Relaxed structures: F-43m BAs(110) on Pm-3m SrTiO3(110)

4 cells of BAs(110) on 3 of SrTiO3(110), with [1-10] along [1-11]; the film is strained by +0.0% and +0.0% in the plane and +0.1% along its normal. The learned potential PET-MAD placed the film on the substrate, for up to three pairs of terminations. DFT then relaxed up to 6 Å on each side of the interface, with the rest of the substrate held and the rest of the film rigid, and the same atoms of each slab alone.

The interface (56 As, 56 B, 63 O, 21 Sr and 21 Ti atoms), relaxed in r2SCAN+rVV10:
217
Lattice="3.902 5.5182 0 -7.804 5.5182 0 0 0 56" pbc="T T F"
O -5.85 4.438 6.805
O -1.948 4.438 6.805
O 1.954 4.438 6.805
O 0.002 2.602 7.71
O -3.9 8.12 7.71
O 0.002 8.12 7.71
Ti -1.95 3.034 7.833
Ti 1.952 3.034 7.833
Ti -1.95 8.552 7.833
Sr 0.002 0.075 7.887
Sr -3.901 5.593 7.887
Sr 0.001 5.593 7.887
O -5.852 6.721 9.124
O -1.95 6.721 9.124
O 1.952 6.721 9.124
O -1.952 3.964 9.384
O 1.951 3.964 9.384
O -1.952 9.482 9.384
O -3.902 5.501 10.619
O 0 5.502 10.619
Ti -5.851 5.583 10.611
Ti -1.949 5.583 10.611
Ti 1.953 5.583 10.611
O -3.902 11.02 10.619
Sr -3.901 2.793 10.657
Sr 0.001 2.793 10.657
Sr -3.901 8.312 10.657
O -1.951 1.38 12.004
O -5.853 4.139 12.004
O -1.951 4.139 12.004
O 1.951 4.139 12.004
O -5.853 6.898 12.004
O -1.951 6.898 12.004
Sr 0 0 13.383
O -3.902 2.759 13.383
Ti -1.951 2.759 13.383
O 0 2.759 13.383
Ti 1.951 2.759 13.383
Sr -3.902 5.518 13.383
Sr 0 5.518 13.383
O -3.902 8.277 13.383
Ti -1.951 8.277 13.383
O -1.951 1.38 14.763
O -5.853 4.139 14.763
O -1.951 4.139 14.763
O 1.951 4.139 14.763
O -5.853 6.898 14.763
O -1.951 6.898 14.763
O 0 0 16.142
Sr -3.902 2.759 16.142
Sr 0 2.759 16.142
Ti -5.853 5.518 16.142
O -3.902 5.518 16.142
Ti -1.951 5.518 16.142
O 0 5.518 16.142
Ti 1.951 5.518 16.142
Sr -3.902 8.277 16.142
O -1.951 1.38 17.522
O -5.853 4.139 17.522
O -1.951 4.139 17.522
O 1.951 4.139 17.522
O -5.853 6.898 17.522
O -1.951 6.898 17.522
Sr 0 0 18.901
O -3.902 2.759 18.901
Ti -1.951 2.759 18.901
O 0 2.759 18.901
Ti 1.951 2.759 18.901
Sr -3.902 5.518 18.901
Sr 0 5.518 18.901
O -3.902 8.277 18.901
Ti -1.951 8.277 18.901
O -5.842 4.18 20.283
O -1.96 4.2 20.252
O 1.948 4.162 20.295
O -1.933 1.438 20.389
O -5.844 6.948 20.385
O -1.972 6.961 20.384
Sr -3.905 2.781 21.547
Sr 0.031 2.729 21.615
Ti -1.955 5.522 21.617
Ti -5.861 5.528 21.654
O -3.897 5.491 21.72
Ti 1.958 5.508 21.651
O 0 5.556 21.659
Sr -3.933 8.279 21.659
O -3.898 11.018 21.687
O -1.839 3.949 22.92
O 1.915 3.982 23.046
O -1.992 9.546 22.994
O 1.996 6.622 23.279
O -5.849 6.713 23.281
O -1.987 6.684 23.285
O 0.041 8.147 24.066
Sr -0.038 5.396 24.222
Ti -2.01 2.738 24.267
Ti -1.914 8.32 24.302
O -0.021 2.538 24.419
Sr -3.888 5.485 24.356
O -3.866 8.242 24.442
Sr -3.941 10.966 24.429
Ti 1.877 2.752 24.454
O -2.023 4.245 25.599
O -5.256 3.934 25.743
O 1.532 4.128 25.831
B -5.465 4.473 27.044
B 0.815 4.512 26.983
As -5.401 6.635 26.975
As 0.552 6.618 27.001
As -1.216 3.778 27.152
As -3.534 9.474 27.203
B -1.511 1.809 27.328
B -3.624 7.487 27.447
As -4.312 3.84 28.69
B -2.353 4.539 28.748
As -2.353 6.606 28.739
As -0.413 1.065 28.828
As 1.524 3.832 28.834
B -6.275 7.291 28.793
B -0.404 7.303 28.752
B -4.378 10.059 28.935
B -5.268 4.519 30.441
B -1.413 1.792 30.496
As -1.408 3.851 30.473
B 0.529 4.535 30.485
As -5.29 6.585 30.46
As 0.547 6.605 30.456
B -3.35 7.291 30.483
As -3.325 9.352 30.508
As -0.417 1.081 32.162
As -4.319 3.84 32.162
As 1.534 3.84 32.162
B -2.368 4.529 32.163
As -2.368 6.599 32.162
B -6.27 7.288 32.163
B -0.417 7.288 32.163
B -4.319 10.047 32.163
B -1.393 1.77 33.855
As -1.393 3.84 33.855
B -5.295 4.529 33.855
B 0.558 4.529 33.855
As -5.295 6.599 33.855
As 0.558 6.599 33.855
B -3.344 7.288 33.855
As -3.344 9.359 33.855
As -0.417 1.081 35.547
As -4.319 3.84 35.547
As 1.534 3.84 35.547
B -2.368 4.529 35.548
As -2.368 6.599 35.547
B -6.27 7.288 35.548
B -0.417 7.288 35.548
B -4.319 10.047 35.548
B -1.393 1.77 37.24
As -1.393 3.84 37.24
B -5.295 4.529 37.24
B 0.558 4.529 37.24
As -5.295 6.599 37.24
As 0.558 6.599 37.24
B -3.344 7.288 37.24
As -3.344 9.359 37.24
As -0.417 1.081 38.932
As -4.319 3.84 38.932
As 1.534 3.84 38.932
B -2.368 4.529 38.933
As -2.368 6.599 38.932
B -6.27 7.288 38.933
B -0.417 7.288 38.933
B -4.319 10.047 38.933
B -1.393 1.77 40.625
As -1.393 3.84 40.624
B -5.295 4.529 40.625
B 0.558 4.529 40.625
As -5.295 6.599 40.624
As 0.558 6.599 40.624
B -3.344 7.288 40.625
As -3.344 9.359 40.624
As -0.417 1.081 42.317
As -4.319 3.84 42.317
As 1.534 3.84 42.317
B -2.368 4.529 42.318
As -2.368 6.599 42.317
B -6.27 7.288 42.318
B -0.417 7.288 42.318
B -4.319 10.047 42.318
B -1.393 1.77 44.01
As -1.393 3.84 44.009
B -5.295 4.529 44.01
B 0.558 4.529 44.01
As -5.295 6.599 44.009
As 0.558 6.599 44.009
B -3.344 7.288 44.01
As -3.344 9.359 44.009
As -0.419 1.088 45.698
As -4.321 3.847 45.698
As 1.533 3.847 45.698
B -2.37 4.535 45.684
As -2.369 6.606 45.698
B -6.272 7.295 45.684
B -0.419 7.295 45.684
B -4.321 10.054 45.684
B -1.391 1.774 47.401
As -1.371 3.83 47.388
B -5.293 4.533 47.401
B 0.56 4.533 47.401
As -5.273 6.589 47.388
As 0.58 6.589 47.388
B -3.342 7.292 47.401
As -3.322 9.348 47.388
B 1.31 1.929 48.703
B -2.592 4.688 48.703
B 3.261 4.688 48.703
B -0.641 7.447 48.703
As -0.479 1.127 49.231
As -4.381 3.886 49.231
As 1.472 3.886 49.231
As -2.43 6.646 49.231

The strained slab of F-43m BAs(110) alone (56 As and 56 B atoms), relaxed in r2SCAN+rVV10:
112
Lattice="3.902 5.5182 0 -7.804 5.5182 0 0 0 35.84" pbc="T T F"
As -1.472 3.912 6.762
As -5.374 6.671 6.762
As 0.48 6.671 6.762
As -3.422 9.43 6.763
B -1.631 1.956 7.301
B -5.533 4.715 7.3
B 0.319 4.715 7.301
B -3.583 7.474 7.303
As -0.404 1.088 8.616
As -4.306 3.847 8.616
As 1.546 3.848 8.617
B -2.375 4.551 8.606
As -2.355 6.607 8.617
B -6.276 7.31 8.606
B -0.423 7.31 8.606
B -4.326 10.069 8.607
B -1.403 1.795 10.319
As -1.401 3.862 10.297
B -5.305 4.554 10.319
B 0.547 4.554 10.319
As -5.303 6.621 10.297
As 0.551 6.622 10.297
B -3.355 7.314 10.319
As -3.351 9.381 10.298
As -0.421 1.101 11.996
As -4.323 3.861 11.996
As 1.53 3.861 11.996
B -2.372 4.549 11.997
As -2.372 6.62 11.996
B -6.274 7.308 11.997
B -0.421 7.308 11.997
B -4.323 10.068 11.997
B -1.396 1.79 13.689
As -1.396 3.861 13.688
B -5.298 4.549 13.689
B 0.555 4.549 13.689
As -5.298 6.62 13.688
As 0.555 6.62 13.688
B -3.347 7.308 13.689
As -3.347 9.379 13.688
As -0.421 1.101 15.381
As -4.323 3.861 15.381
As 1.53 3.861 15.381
B -2.372 4.549 15.382
As -2.372 6.62 15.381
B -6.274 7.308 15.382
B -0.421 7.308 15.382
B -4.323 10.068 15.382
B -1.396 1.79 17.074
As -1.396 3.861 17.073
B -5.298 4.549 17.074
B 0.555 4.549 17.074
As -5.298 6.62 17.073
As 0.555 6.62 17.073
B -3.347 7.308 17.074
As -3.347 9.379 17.073
As -0.421 1.101 18.766
As -4.323 3.861 18.766
As 1.53 3.861 18.766
B -2.372 4.549 18.767
As -2.372 6.62 18.766
B -6.274 7.308 18.767
B -0.421 7.308 18.767
B -4.323 10.068 18.767
B -1.396 1.79 20.459
As -1.396 3.861 20.458
B -5.298 4.549 20.459
B 0.555 4.549 20.459
As -5.298 6.62 20.458
As 0.555 6.62 20.458
B -3.347 7.308 20.459
As -3.347 9.379 20.458
As -0.421 1.101 22.151
As -4.323 3.861 22.151
As 1.53 3.861 22.151
B -2.372 4.549 22.151
As -2.372 6.62 22.151
B -6.274 7.308 22.151
B -0.421 7.308 22.151
B -4.323 10.068 22.151
B -1.396 1.79 23.844
As -1.396 3.861 23.843
B -5.298 4.549 23.844
B 0.555 4.549 23.844
As -5.298 6.62 23.843
As 0.555 6.62 23.843
B -3.347 7.308 23.844
As -3.347 9.379 23.843
As -0.422 1.108 25.532
As -4.324 3.868 25.532
As 1.529 3.867 25.532
B -2.374 4.556 25.518
As -2.373 6.627 25.532
B -6.276 7.315 25.518
B -0.423 7.315 25.518
B -4.325 10.074 25.518
B -1.395 1.794 27.235
As -1.375 3.85 27.222
B -5.297 4.553 27.235
B 0.556 4.553 27.235
As -5.277 6.609 27.222
As 0.576 6.609 27.222
B -3.346 7.312 27.235
As -3.326 9.369 27.222
B 1.306 1.95 28.537
B -2.596 4.709 28.537
B 3.257 4.709 28.537
B -0.645 7.468 28.537
As -0.483 1.148 29.065
As -4.385 3.907 29.065
As 1.468 3.907 29.065
As -2.434 6.666 29.065
